Relaxed point defects in YPrSiTeO4 (Pbcm)

Each is one defect in a periodic cell, named by the atoms that it adds and removes. Nearby atoms may have rearranged, and its site needn't be the most stable one. Unless it was free, the lattice is the bulk crystal's, which may come from another functional.

Pr in place of one Te atom (O64Pr17Si16Te15Y16, charge +2, atomic moments summing to 0.5 μB), loosely relaxed in r2SCAN:
128
Lattice="0 7.1744 -11.4764 0 7.1744 11.4764 12.203 7.1744 0" pbc="T T T"
Te 3.585 10.07 -8.611
Pr 6.732 10.952 -8.612
Te 8.631 13.579 -8.613
Pr 11.558 14.544 -8.611
O 0.358 9.018 -7.018
O 6.438 9.044 -7.014
O 5.802 12.605 -7.009
O 11.865 12.623 -7.032
O 4.389 7.711 -6.06
O 1.7 11.295 -6.117
O 10.508 14.899 -6.051
O 7.831 11.278 -6.031
Si 0.706 5.366 -5.76
Y 3.817 12.509 -5.802
Y 9.845 12.55 -5.756
Si 11.504 16.158 -5.75
Y 2.366 8.999 -5.744
Si 5.397 8.96 -5.738
Y 8.459 8.987 -5.707
Si 6.844 12.541 -5.725
O 1.678 6.638 -5.424
O 4.409 10.22 -5.407
O 10.559 10.205 -5.422
O 7.816 13.815 -5.417
O 0.349 8.908 -4.47
O 6.433 8.875 -4.452
O 5.79 12.454 -4.456
O 11.86 12.455 -4.48
Pr 0.598 6.974 -2.991
Pr 6.763 6.964 -2.867
Te 3.561 7.917 -2.864
Te 9.694 7.978 -2.874
Pr 5.457 10.548 -2.872
Pr 11.568 10.558 -2.869
Te 2.499 11.551 -2.92
Te 8.653 11.557 -2.864
Pr 6.762 14.139 -2.882
Te 9.694 15.152 -2.879
Pr 11.568 17.732 -2.88
Te 2.499 4.378 -2.824
O 0.348 1.735 -1.277
O 5.79 5.278 -1.293
O 0.346 8.789 -1.274
O 6.44 8.881 -1.289
O 5.767 12.47 -1.307
O 6.432 16.05 -1.297
O 11.86 19.63 -1.267
O 11.983 12.637 -1.17
O 4.407 3.045 -0.34
O 7.816 6.641 -0.333
O 4.414 10.227 -0.316
O 10.554 10.279 -0.317
O 1.678 13.813 -0.323
O 7.793 13.807 -0.328
O 10.558 17.38 -0.328
Y 2.392 9.077 -0.172
Y 3.746 12.612 -0.066
Y 2.366 1.823 -0.002
Si 6.844 5.366 -0.025
Si 5.401 8.949 -0.004
Y 8.467 8.975 0.001
Si 11.503 8.984 0.003
Si 0.706 12.541 0.012
Si 6.802 12.54 -0.011
Y 9.838 12.562 -0.012
Si 5.397 16.134 -0.011
Si 11.505 16.091 0.007
Y 8.459 16.162 -0.043
Y 9.845 19.725 0.008
Y 3.819 5.334 0.052
Si 0.77 5.443 0.141
O 1.868 6.677 0.267
O 4.422 7.685 0.317
O 10.506 7.726 0.302
O 1.696 11.273 0.3
O 7.801 11.284 0.297
O 4.39 14.885 0.312
O 10.444 14.88 0.347
O 7.832 18.452 0.281
O 1.702 4.122 0.371
O 5.721 12.604 1.244
O 0.356 1.844 1.271
O 5.803 5.429 1.26
O 0.34 8.958 1.302
O 6.441 9.049 1.272
O 6.438 16.22 1.265
O 11.865 19.798 1.284
O 11.952 12.736 1.431
Pr 0.599 3.714 2.866
Pr 1.833 7.051 2.865
Pr 5.514 7.307 2.862
Te 3.461 9.719 2.864
Te 9.665 9.996 2.867
Pr 0.608 10.929 2.864
Pr 6.681 10.911 2.865
Te 2.533 13.472 2.863
Te 8.413 13.485 2.864
Pr 5.404 14.553 2.864
Pr 11.068 14.648 2.865
Te 9.646 17.302 2.862
O 11.95 12.735 4.299
O 0.341 8.957 4.426
O 6.44 9.047 4.455
O 5.72 12.605 4.484
O 4.418 7.686 5.411
O 1.696 11.273 5.43
O 7.798 11.283 5.431
O 10.445 14.88 5.38
O 1.867 6.677 5.464
Si 0.769 5.442 5.589
Si 5.4 8.948 5.731
Y 8.466 8.974 5.727
Si 6.801 12.541 5.74
Y 9.838 12.561 5.74
Si 11.506 16.091 5.721
Y 3.745 12.612 5.794
Y 2.393 9.077 5.899
O 4.415 10.228 6.045
O 10.556 10.279 6.047
O 7.793 13.807 6.056
O 11.983 12.636 6.9
O 0.347 8.789 7.002
O 6.439 8.879 7.016
O 5.766 12.471 7.035
Te 3.561 7.918 8.592
Pr 5.457 10.548 8.598
Te 8.653 11.556 8.592
Pr 0.598 6.974 8.72

Pr in place of one Te atom (O64Pr17Si16Te15Y16, charge +4, atomic moments summing to 0.6 μB), loosely relaxed in r2SCAN:
128
Lattice="0 7.1744 -11.4764 0 7.1744 11.4764 12.203 7.1744 0" pbc="T T T"
Pr 6.78 11.012 -8.612
Te 8.644 13.585 -8.614
Pr 11.552 14.506 -8.61
O 6.356 9.114 -7.081
O 0.354 8.987 -7.007
O 11.869 12.615 -7.037
O 5.873 12.673 -6.951
O 4.344 7.775 -6.125
O 1.638 11.209 -6.027
O 7.862 11.272 -6.012
O 10.499 14.877 -6.038
Si 0.709 5.357 -5.762
Si 5.368 9.004 -5.766
Y 8.464 8.996 -5.727
Si 6.891 12.542 -5.675
Y 9.865 12.541 -5.736
Si 11.493 16.133 -5.738
Y 2.327 9.019 -5.607
Y 3.855 12.538 -5.645
O 1.676 6.626 -5.408
O 4.361 10.248 -5.448
O 10.579 10.176 -5.443
O 7.874 13.802 -5.359
O 6.416 8.897 -4.496
O 11.866 12.43 -4.482
O 0.322 8.873 -4.442
O 5.832 12.433 -4.405
Pr 0.593 6.933 -2.967
Te 2.493 4.325 -2.862
Pr 6.787 6.957 -2.912
Te 3.571 7.862 -2.855
Te 9.686 7.95 -2.91
Pr 11.559 10.525 -2.893
Te 2.492 11.496 -2.883
Pr 11.558 17.701 -2.855
Pr 5.478 10.528 -2.818
Te 8.653 11.531 -2.836
Pr 6.785 14.13 -2.836
Te 9.693 15.126 -2.839
O 0.321 1.696 -1.305
O 5.832 5.257 -1.343
O 0.36 8.759 -1.251
O 6.435 8.84 -1.276
O 5.752 12.473 -1.281
O 6.415 16.072 -1.253
O 11.866 19.605 -1.266
O 11.96 12.639 -1.161
O 7.874 6.627 -0.391
O 4.359 3.072 -0.299
O 4.43 10.212 -0.302
O 10.552 10.261 -0.311
O 1.679 13.801 -0.34
O 7.775 13.811 -0.315
O 10.579 17.352 -0.306
Y 2.398 9.085 -0.182
Y 2.326 1.842 -0.14
Y 3.856 5.362 -0.103
Si 6.892 5.367 -0.074
Y 3.735 12.633 -0.053
Y 9.819 12.567 -0.066
Si 5.403 8.925 0.014
Y 8.471 8.964 -0.034
Si 11.491 8.956 -0.01
Si 0.709 12.533 0.014
Si 6.787 12.542 0.012
Si 11.519 16.056 0.03
Si 5.368 16.178 0.018
Y 8.464 16.171 -0.02
Y 9.866 19.717 -0.013
Si 0.768 5.397 0.131
O 1.633 4.033 0.282
O 1.89 6.614 0.269
O 4.399 7.676 0.343
O 10.495 7.702 0.289
O 1.703 11.274 0.342
O 7.777 11.281 0.324
O 7.864 18.446 0.262
O 4.344 14.948 0.377
O 10.451 14.851 0.373
O 5.873 5.497 1.202
O 0.353 1.808 1.259
O 0.359 8.903 1.334
O 6.449 9.014 1.287
O 5.706 12.624 1.269
O 6.356 16.289 1.332
O 11.87 19.791 1.289
O 12.005 12.72 1.466
Pr 0.454 3.634 2.86
Te 3.511 4.232 2.864
Pr 1.909 7.019 2.864
Pr 5.575 7.298 2.863
Te 3.461 9.702 2.863
Te 9.626 9.943 2.868
Pr 0.618 10.932 2.864
Pr 6.67 10.905 2.865
Te 8.417 13.5 2.865
Te 2.542 13.593 2.867
Pr 5.433 14.551 2.864
Pr 11.068 14.601 2.864
Te 9.668 17.262 2.866
O 12.011 12.72 4.258
O 0.359 8.902 4.394
O 6.448 9.012 4.44
O 5.705 12.626 4.459
O 4.398 7.676 5.385
O 1.704 11.273 5.387
O 7.774 11.281 5.402
O 10.451 14.85 5.354
O 1.89 6.615 5.461
Si 0.77 5.397 5.596
Si 5.403 8.925 5.714
Si 6.786 12.543 5.716
Si 11.519 16.055 5.698
Y 8.471 8.964 5.763
Y 3.734 12.634 5.783
Y 9.818 12.567 5.793
Y 2.398 9.084 5.908
O 4.431 10.213 6.03
O 10.552 10.261 6.042
O 7.775 13.811 6.042
O 11.96 12.638 6.886
O 0.36 8.759 6.98
O 6.434 8.839 7.004
O 5.752 12.475 7.01
Pr 5.476 10.528 8.545
Te 3.575 7.865 8.584
Te 8.655 11.527 8.561
Pr 0.588 6.934 8.693

Y in place of one O atom (O63Pr16Si16Te16Y17, charge +1, atomic moments summing to 1.4 μB), loosely relaxed in r2SCAN:
128
Lattice="0 7.1744 -11.4764 0 7.1744 11.4764 12.203 7.1744 0" pbc="T T T"
Te 3.578 9.935 -8.698
Pr 6.752 10.933 -8.661
Te 8.649 13.54 -8.601
Pr 11.552 14.58 -8.605
O 0.349 9.074 -7.024
O 6.441 9.07 -7.041
O 5.772 12.609 -7.027
O 11.851 12.645 -7.019
O 4.417 7.719 -6.075
O 1.713 11.307 -6.052
O 10.524 14.905 -6.062
O 7.812 11.297 -6.049
Y 2.37 8.982 -5.769
Si 5.396 8.989 -5.764
Y 8.465 8.993 -5.757
Si 0.7 5.387 -5.744
Y 3.749 12.569 -5.745
Si 6.815 12.554 -5.743
Y 9.833 12.576 -5.732
Si 11.506 16.175 -5.743
O 4.4 10.248 -5.459
O 1.673 6.653 -5.381
O 10.491 10.249 -5.446
O 7.79 13.835 -5.441
O 0.358 8.934 -4.47
O 6.442 8.908 -4.486
O 5.769 12.488 -4.463
O 11.854 12.478 -4.468
Te 2.528 4.43 -2.851
Pr 0.643 6.989 -2.921
Pr 6.777 6.989 -2.905
Te 3.581 7.99 -2.902
Te 9.682 7.999 -2.884
Pr 5.482 10.552 -2.899
Pr 11.538 10.595 -2.89
Te 8.629 11.584 -2.884
Pr 6.807 14.202 -2.889
Te 9.717 15.165 -2.896
Pr 11.576 17.758 -2.854
Te 2.562 11.621 -2.849
O 0.31 1.783 -1.305
O 5.811 5.349 -1.289
O 0.351 8.878 -1.282
O 6.455 8.858 -1.288
O 5.872 12.414 -1.346
O 11.872 12.502 -1.291
O 6.531 16.193 -1.347
O 11.898 19.672 -1.275
Y 3.955 13.565 -0.877
O 4.451 3.11 -0.386
O 1.662 13.932 -0.367
O 1.715 6.644 -0.327
O 7.841 6.666 -0.301
O 4.385 10.08 -0.278
O 10.492 10.27 -0.316
O 7.818 13.82 -0.331
O 10.537 17.428 -0.329
Y 2.31 2.019 -0.084
Si 5.343 16.057 -0.107
Y 3.794 5.334 0.018
Si 0.701 5.409 -0.01
Si 6.855 5.398 -0.011
Y 2.337 8.783 -0.025
Si 5.424 8.855 -0.003
Y 8.484 8.981 -0.014
Si 11.484 9.01 -0.008
Si 6.864 12.534 -0.032
Si 0.738 12.628 0.006
Y 9.856 12.589 -0.022
Si 11.494 16.144 -0.008
Y 8.443 16.181 -0.038
Y 9.868 19.755 -0.007
O 1.692 4.157 0.322
O 4.445 7.592 0.312
O 10.506 7.74 0.3
O 7.832 11.278 0.323
O 10.495 14.889 0.29
O 7.848 18.487 0.301
O 1.614 11.298 0.416
Y 3.708 11.735 1.066
O 5.795 12.624 1.24
O 6.424 16.204 1.21
O 0.331 1.923 1.263
O 5.812 5.441 1.273
O 0.34 9.014 1.274
O 6.44 9.019 1.288
O 11.872 12.661 1.273
O 11.879 19.898 1.279
Te 9.677 17.131 2.845
Pr 0.656 3.803 2.878
Te 2.553 6.344 2.863
Pr 5.526 7.312 2.886
Te 9.712 9.975 2.869
Pr 6.842 10.942 2.913
Pr 0.558 10.973 2.865
Te 8.627 13.565 2.859
Pr 11.56 14.545 2.87
Pr 5.48 14.58 2.858
Te 3.481 9.723 2.984
Te 2.493 13.607 3.001
O 0.319 9.061 4.449
O 6.442 9.056 4.442
O 5.763 12.626 4.433
O 11.877 12.648 4.465
O 4.425 7.707 5.43
O 1.688 11.295 5.429
O 7.801 11.305 5.397
O 10.496 14.887 5.411
Si 0.72 5.394 5.744
Y 2.313 8.993 5.748
Si 5.396 8.989 5.729
Y 8.48 8.983 5.742
Si 6.812 12.572 5.711
Y 9.847 12.573 5.741
Si 11.473 16.157 5.725
Y 3.738 12.581 5.785
O 4.398 10.256 6.003
O 10.512 10.259 6.041
O 7.795 13.838 6.031
O 1.702 6.665 6.057
O 0.315 8.911 7.005
O 6.449 8.932 7.001
O 5.775 12.5 6.998
O 11.879 12.488 7.024
Te 3.512 8.199 8.472
Pr 0.6 7.014 8.596
Pr 5.534 10.634 8.625
Te 8.661 11.601 8.583

Y in place of one O atom (O63Pr16Si16Te16Y17, charge +3), loosely relaxed in r2SCAN:
128
Lattice="0 7.1744 -11.4764 0 7.1744 11.4764 12.203 7.1744 0" pbc="T T T"
Te 3.591 9.929 -8.693
Pr 6.764 10.937 -8.665
Te 8.66 13.534 -8.606
Pr 11.555 14.583 -8.625
O 0.355 9.06 -7.035
O 6.455 9.089 -7.02
O 5.784 12.604 -7.031
O 11.874 12.662 -7.037
O 4.441 7.717 -6.076
O 1.71 11.308 -6.066
O 10.52 14.903 -6.074
O 7.831 11.301 -6.046
Si 0.717 5.394 -5.757
Y 2.37 8.98 -5.768
Y 3.757 12.556 -5.782
Si 11.511 16.164 -5.754
Si 5.404 8.997 -5.746
Y 8.473 9.004 -5.742
Si 6.825 12.547 -5.746
Y 9.845 12.582 -5.735
O 1.712 6.65 -5.429
O 4.401 10.25 -5.448
O 10.501 10.257 -5.437
O 7.791 13.835 -5.426
O 0.361 8.916 -4.478
O 6.447 8.921 -4.467
O 5.776 12.484 -4.466
O 11.877 12.483 -4.48
Pr 6.873 14.2 -2.965
Te 2.535 4.407 -2.853
Pr 0.644 6.984 -2.919
Pr 6.774 6.999 -2.902
Te 3.587 7.998 -2.9
Te 9.681 7.996 -2.875
Pr 5.5 10.561 -2.902
Pr 11.531 10.602 -2.885
Te 2.55 11.591 -2.901
Te 8.616 11.56 -2.858
Te 9.733 15.159 -2.898
Pr 11.559 17.744 -2.879
O 0.322 1.772 -1.303
O 5.808 5.36 -1.294
O 0.337 8.887 -1.294
O 6.449 8.874 -1.284
O 5.778 12.54 -1.335
O 11.859 12.503 -1.292
O 6.449 16.088 -1.337
O 11.924 19.644 -1.279
Y 3.794 13.512 -1.023
O 4.451 3.136 -0.367
O 1.707 13.884 -0.373
O 1.7 6.659 -0.338
O 7.848 6.662 -0.305
O 10.484 10.258 -0.321
O 7.797 13.835 -0.324
O 10.515 17.425 -0.338
O 4.4 10.13 -0.242
Y 2.299 2.109 -0.085
Y 2.318 8.795 -0.054
Si 5.314 16.083 -0.062
Si 0.683 5.427 -0.01
Y 3.795 5.389 0.002
Si 6.854 5.4 -0.014
Si 5.428 8.875 0.003
Y 8.48 8.972 -0.015
Si 11.486 9.004 -0.011
Si 0.754 12.591 0.002
Si 6.805 12.583 -0.021
Y 9.83 12.583 -0.011
Si 11.48 16.149 -0.016
Y 8.431 16.16 -0.036
Y 9.87 19.734 -0.007
O 1.694 4.188 0.321
O 4.427 7.628 0.303
O 10.524 7.724 0.311
O 7.742 11.3 0.326
O 10.488 14.889 0.291
O 7.827 18.472 0.293
O 1.729 11.318 0.389
Y 3.753 11.623 1.232
O 5.717 12.675 1.25
O 6.407 16.192 1.228
O 0.343 1.931 1.254
O 5.81 5.456 1.268
O 0.336 9.043 1.259
O 6.436 9.021 1.301
O 11.861 12.666 1.276
O 11.912 19.858 1.276
Te 9.678 17.125 2.845
Pr 0.651 3.808 2.888
Te 2.573 6.319 2.856
Pr 5.549 7.3 2.883
Te 9.728 9.98 2.854
Pr 6.879 10.933 2.929
Pr 0.53 10.956 2.894
Te 8.632 13.574 2.854
Te 2.532 13.654 2.901
Pr 11.558 14.546 2.861
Pr 5.54 14.59 2.947
Te 3.447 9.616 3.017
O 6.439 9.049 4.448
O 5.768 12.61 4.443
O 0.322 9.054 4.457
O 11.88 12.663 4.461
O 1.706 11.307 5.386
O 7.812 11.299 5.396
O 10.492 14.892 5.423
O 4.422 7.696 5.477
Si 0.723 5.398 5.738
Si 5.396 8.985 5.736
Y 8.492 8.991 5.738
Si 6.82 12.561 5.725
Y 9.849 12.581 5.734
Si 11.472 16.158 5.732
Y 2.302 8.992 5.765
Y 3.757 12.572 5.793
O 4.389 10.247 6.002
O 10.522 10.253 6.037
O 7.792 13.835 6.037
O 1.709 6.663 6.074
O 0.317 8.912 7.013
O 6.449 8.936 7.011
O 5.779 12.486 7.008
O 11.876 12.487 7.017
Te 3.521 8.225 8.491
Pr 0.553 7.008 8.572
Pr 5.553 10.635 8.647
Te 8.658 11.588 8.59

Y in place of one O atom (O63Pr16Si16Te16Y17, charge +5), loosely relaxed in r2SCAN:
128
Lattice="0 7.1744 -11.4764 0 7.1744 11.4764 12.203 7.1744 0" pbc="T T T"
Te 3.615 10.033 -8.617
Pr 6.781 10.952 -8.613
Te 8.645 13.55 -8.557
Pr 11.535 14.561 -8.55
O 0.343 9.063 -7.014
O 6.44 9.064 -6.991
O 5.776 12.631 -7.006
O 11.892 12.594 -7.013
O 4.423 7.68 -6.055
O 1.715 11.299 -6.053
O 7.797 11.278 -6.046
O 10.541 14.879 -6.026
Y 2.351 8.886 -5.816
Y 8.465 8.95 -5.759
Y 3.761 12.486 -5.825
Y 9.853 12.509 -5.772
Si 0.738 5.352 -5.732
Si 5.392 8.952 -5.715
Si 6.826 12.55 -5.732
Si 11.501 16.171 -5.727
O 10.446 10.25 -5.481
O 1.684 6.651 -5.449
O 4.393 10.198 -5.367
O 7.83 13.808 -5.403
O 0.356 8.945 -4.454
O 6.43 8.86 -4.431
O 11.913 12.408 -4.436
O 5.794 12.495 -4.429
Pr 7.05 14.139 -2.987
Te 3 5.176 -2.856
Pr 6.817 6.933 -2.897
Pr 0.45 7.025 -2.913
Te 3.43 7.973 -2.869
Te 9.681 7.986 -2.889
Pr 5.587 10.548 -2.881
Pr 11.548 10.525 -2.861
Te 2.666 11.654 -2.878
Te 8.654 11.504 -2.85
Te 9.721 15.266 -2.845
Pr 11.614 17.787 -2.831
Y 3.947 14.039 -1.664
O 5.948 15.677 -1.465
O 5.858 5.333 -1.254
O 6.443 8.796 -1.312
O 0.369 8.875 -1.27
O 11.898 12.431 -1.318
O 11.986 19.738 -1.306
O 0.267 1.636 -1.193
O 5.665 12.612 -1.249
O 4.409 10.07 -0.359
O 2.032 13.739 -0.402
O 7.82 13.835 -0.368
O 4.476 3.168 -0.319
O 1.702 6.607 -0.282
O 7.889 6.626 -0.259
O 10.46 10.232 -0.305
O 10.575 17.444 -0.311
Si 0.708 5.35 -0.019
Si 6.889 5.369 0.025
Si 5.421 8.829 -0.02
Y 8.458 8.923 0.012
Y 9.831 12.498 0.024
Si 0.832 12.604 -0.043
Si 6.794 12.624 0.004
Si 5.185 16.062 0.009
Si 11.517 16.152 0
Y 9.9 19.735 0.035
Y 2.327 8.707 0.107
Si 11.421 8.964 0.057
Y 8.504 16.088 0.13
Y 2.229 1.898 0.225
O 1.715 4.088 0.244
Y 3.823 5.281 0.197
O 4.43 7.583 0.319
O 1.638 11.228 0.342
O 7.712 11.306 0.288
O 10.523 14.884 0.306
O 7.833 18.416 0.324
O 10.441 7.707 0.379
Y 3.736 11.909 0.626
O 6.399 16.131 1.156
O 11.997 19.957 1.231
O 0.262 1.907 1.347
O 5.851 5.452 1.321
O 0.347 9.012 1.296
O 6.444 8.993 1.263
O 11.872 12.594 1.26
O 5.769 12.696 1.309
Pr 0.596 10.989 2.806
Te 8.616 13.587 2.821
Te 2.535 13.659 2.849
Pr 11.536 14.544 2.847
Te 9.694 17.16 2.832
Pr 0.609 3.823 2.94
Te 2.52 6.457 2.901
Pr 5.534 7.351 2.885
Te 3.609 9.973 2.861
Te 9.69 9.992 2.869
Pr 6.811 10.946 2.881
Pr 5.524 14.578 2.954
O 0.301 9.088 4.387
O 5.806 12.615 4.43
O 6.412 9.013 4.486
O 11.884 12.66 4.474
O 7.829 11.274 5.385
O 10.482 14.89 5.352
O 1.753 11.274 5.472
O 4.361 7.684 5.565
Y 2.305 8.901 5.564
Y 3.795 12.461 5.595
Si 0.729 5.387 5.748
Y 8.484 8.966 5.677
Si 6.85 12.54 5.718
Y 9.851 12.539 5.713
Si 11.44 16.176 5.657
Si 5.372 8.957 5.778
O 4.388 10.239 5.998
O 10.499 10.248 6.034
O 7.828 13.811 6.023
O 1.707 6.652 6.113
O 0.26 8.909 6.933
O 5.825 12.448 6.997
O 11.884 12.456 7.022
O 6.411 8.876 7.06
Pr 0.48 7.041 8.488
Te 2.841 9.209 8.587
Te 8.699 11.579 8.624
Pr 5.659 10.603 8.679

Y in place of one O atom (O63Pr16Si16Te16Y17, charge -1), loosely relaxed in r2SCAN:
128
Lattice="0 7.1744 -11.4764 0 7.1744 11.4764 12.203 7.1744 0" pbc="T T T"
Y 1.272 8.335 -9.083
Pr 11.156 14.417 -8.741
Te 3.634 10.03 -8.569
Pr 6.717 10.926 -8.633
Te 8.411 13.514 -8.577
O 6.446 9.04 -6.991
O 5.73 12.605 -6.992
O 11.855 12.586 -6.992
O 0.433 9.099 -6.908
O 4.391 7.72 -6.03
O 1.714 11.335 -5.995
O 7.797 11.281 -6.029
O 10.512 14.884 -6.033
Si 0.709 5.371 -5.729
Si 5.398 8.967 -5.717
Y 8.466 8.978 -5.737
Si 6.804 12.543 -5.736
Y 9.852 12.549 -5.716
Y 3.737 12.59 -5.722
Si 11.513 16.133 -5.718
Y 2.375 9.066 -5.601
O 1.7 6.641 -5.423
O 4.432 10.24 -5.358
O 10.491 10.239 -5.423
O 7.791 13.81 -5.402
O 0.327 8.885 -4.403
O 6.448 8.88 -4.443
O 5.77 12.474 -4.444
O 11.876 12.47 -4.435
Te 2.531 4.353 -2.871
Pr 0.636 6.975 -2.866
Pr 6.771 6.983 -2.859
Te 3.591 7.933 -2.854
Te 9.68 7.953 -2.895
Pr 5.461 10.563 -2.867
Te 8.63 11.542 -2.86
Te 2.52 11.551 -2.868
Pr 6.787 14.14 -2.899
Te 9.69 15.139 -2.882
Pr 11.548 17.75 -2.867
Pr 11.532 10.538 -2.796
O 0.308 1.703 -1.311
O 5.771 5.332 -1.317
O 0.335 8.924 -1.295
O 6.451 8.899 -1.288
O 5.789 12.497 -1.306
O 11.866 12.5 -1.287
O 6.469 16.033 -1.307
O 11.892 19.674 -1.299
Y 2.41 2.098 -0.392
O 4.513 3.109 -0.391
O 7.787 6.644 -0.338
O 1.662 6.741 -0.344
O 10.548 10.202 -0.278
O 4.432 10.262 -0.329
O 7.841 13.813 -0.333
O 10.489 17.401 -0.349
O 1.7 13.851 -0.219
Y 3.747 5.505 -0.066
Y 3.75 12.651 -0.065
Si 0.72 5.446 -0.018
Si 6.798 5.382 -0.017
Y 2.367 9.047 -0.027
Si 5.411 8.992 -0.004
Y 8.524 8.972 -0.025
Y 9.854 12.501 0.022
Si 0.71 12.562 0.01
Si 6.834 12.565 -0.023
Si 5.419 16.142 -0.029
Y 8.483 16.122 -0.014
Si 11.493 16.154 -0.015
Y 9.828 19.737 -0.044
O 1.782 4.237 0.193
O 10.429 7.681 0.25
Si 11.611 8.929 0.188
O 4.405 7.735 0.293
O 1.729 11.309 0.282
O 7.803 11.29 0.302
O 4.386 14.923 0.274
O 10.521 14.882 0.311
O 7.777 18.461 0.291
O 5.726 5.46 1.238
O 5.787 12.672 1.243
O 6.468 16.195 1.245
O 11.809 19.667 1.232
O 0.329 9.076 1.266
O 6.438 9.055 1.28
O 11.874 12.652 1.254
Pr 0.428 3.782 2.912
Te 2.486 6.324 2.857
Pr 5.399 7.356 2.867
Te 3.537 9.836 2.859
Te 9.612 9.958 2.877
Pr 0.592 10.945 2.885
Pr 6.698 10.965 2.852
Te 2.786 13.16 2.918
Te 8.627 13.53 2.876
Pr 5.481 14.566 2.868
Pr 11.549 14.565 2.859
Te 9.659 17.147 2.864
O 6.428 9.065 4.45
O 0.322 9.055 4.467
O 5.778 12.644 4.486
O 11.859 12.672 4.485
O 4.413 7.708 5.415
O 10.501 14.89 5.423
O 1.706 11.277 5.466
O 7.813 11.291 5.452
Y 2.359 8.991 5.738
Si 5.396 8.977 5.73
Y 8.472 8.976 5.715
Si 0.712 5.416 5.756
Y 3.752 12.588 5.815
Si 6.824 12.554 5.753
Y 9.84 12.577 5.759
Si 11.485 16.154 5.751
O 1.687 6.687 6.063
O 4.41 10.24 6.056
O 10.531 10.238 6.053
O 7.807 13.822 6.065
O 0.327 8.906 7.027
O 6.45 8.894 7.004
O 5.781 12.477 7.038
O 11.863 12.501 7.03
Te 3.627 7.904 8.548
Pr 0.635 6.996 8.62
Pr 5.486 10.555 8.613
Te 8.63 11.556 8.603

Y in place of one O atom (O63Pr16Si16Te16Y17, charge -3, atomic moments summing to 1.4 μB), loosely relaxed in r2SCAN:
128
Lattice="0 7.1744 -11.4764 0 7.1744 11.4764 12.203 7.1744 0" pbc="T T T"
Y 1.241 8.391 -9.006
Pr 11.13 14.39 -8.747
Te 3.619 10.094 -8.599
Pr 6.699 10.912 -8.631
Te 8.395 13.495 -8.57
O 6.457 9.032 -6.991
O 5.728 12.617 -6.987
O 11.849 12.55 -7
O 0.421 9.198 -6.878
O 4.388 7.731 -6.061
O 7.792 11.279 -6.028
O 10.526 14.904 -6.037
O 1.749 11.37 -5.931
Si 0.707 5.36 -5.742
Si 5.399 8.967 -5.727
Y 8.466 8.978 -5.733
Y 2.359 9.103 -5.653
Si 6.808 12.548 -5.74
Y 9.861 12.548 -5.736
Y 3.74 12.595 -5.711
Si 11.508 16.169 -5.713
O 1.679 6.647 -5.448
O 4.45 10.25 -5.371
O 10.485 10.246 -5.424
O 7.793 13.813 -5.402
O 0.319 8.9 -4.394
O 6.445 8.872 -4.447
O 5.778 12.476 -4.444
O 11.877 12.462 -4.448
Te 2.539 4.371 -2.903
Pr 0.658 6.979 -2.924
Pr 6.774 6.98 -2.852
Te 3.601 7.938 -2.883
Te 9.686 7.945 -2.881
Pr 5.469 10.557 -2.876
Te 2.538 11.523 -2.861
Te 8.635 11.538 -2.879
Pr 6.786 14.141 -2.901
Te 9.688 15.136 -2.899
Pr 11.552 10.516 -2.759
Pr 11.538 17.736 -2.844
O 11.888 12.515 -1.369
O 0.321 1.702 -1.274
O 5.775 5.324 -1.31
O 0.326 8.897 -1.298
O 6.454 8.898 -1.294
O 5.796 12.482 -1.312
O 6.478 16.04 -1.324
O 11.858 19.632 -1.302
O 4.513 3.092 -0.4
O 1.699 6.741 -0.395
O 1.733 13.714 -0.399
Y 2.376 2.018 -0.283
O 7.78 6.652 -0.33
O 4.433 10.246 -0.328
O 10.549 10.22 -0.293
O 7.829 13.821 -0.349
O 10.498 17.4 -0.342
Si 0.734 5.459 -0.094
Y 3.757 12.611 -0.077
Y 3.751 5.446 -0.044
Si 6.801 5.385 -0.01
Y 2.366 9.002 -0.026
Si 5.419 8.98 -0.007
Y 8.555 8.997 -0.033
Si 0.713 12.497 -0.022
Y 9.86 12.53 -0.033
Si 6.839 12.565 -0.028
Si 5.425 16.133 -0.045
Y 8.482 16.142 -0.032
Si 11.483 16.133 -0.017
Y 9.836 19.774 -0.016
O 1.781 4.253 0.168
O 4.419 7.718 0.287
O 10.426 7.715 0.271
Si 11.66 8.961 0.282
O 1.705 11.232 0.287
O 7.819 11.299 0.287
O 4.433 14.887 0.266
O 10.469 14.888 0.262
O 7.784 18.468 0.298
O 11.856 12.735 1.128
O 5.724 5.453 1.241
O 5.797 12.66 1.239
O 6.475 16.199 1.228
O 11.834 19.652 1.218
O 0.319 9.024 1.262
O 6.441 9.057 1.277
Pr 0.355 3.924 2.827
Pr 5.431 14.585 2.848
Te 2.474 6.369 2.871
Pr 5.408 7.354 2.863
Te 3.535 9.847 2.861
Te 9.58 9.934 2.884
Pr 0.589 10.913 2.864
Pr 6.687 10.975 2.851
Te 2.766 13.159 2.885
Te 8.633 13.528 2.88
Pr 11.583 14.497 2.893
Te 9.651 17.113 2.863
O 6.426 9.068 4.449
O 0.322 9.048 4.494
O 5.785 12.654 4.488
O 11.826 12.708 4.633
O 4.412 7.713 5.414
O 1.714 11.276 5.459
O 7.813 11.294 5.472
O 10.476 14.906 5.464
Si 5.394 8.98 5.728
Y 8.472 8.981 5.711
Si 0.721 5.42 5.84
Y 2.352 8.994 5.759
Y 3.748 12.6 5.795
Si 6.825 12.559 5.756
Y 9.849 12.595 5.826
Si 11.481 16.157 5.772
O 1.694 6.701 6.122
O 4.415 10.246 6.051
O 10.504 10.252 6.09
O 7.806 13.825 6.082
O 0.321 8.907 7.049
O 6.449 8.894 7
O 5.779 12.485 7.04
O 11.888 12.488 7.129
Te 3.631 7.918 8.552
Pr 5.478 10.558 8.609
Te 8.618 11.544 8.631
Pr 0.663 6.988 8.693
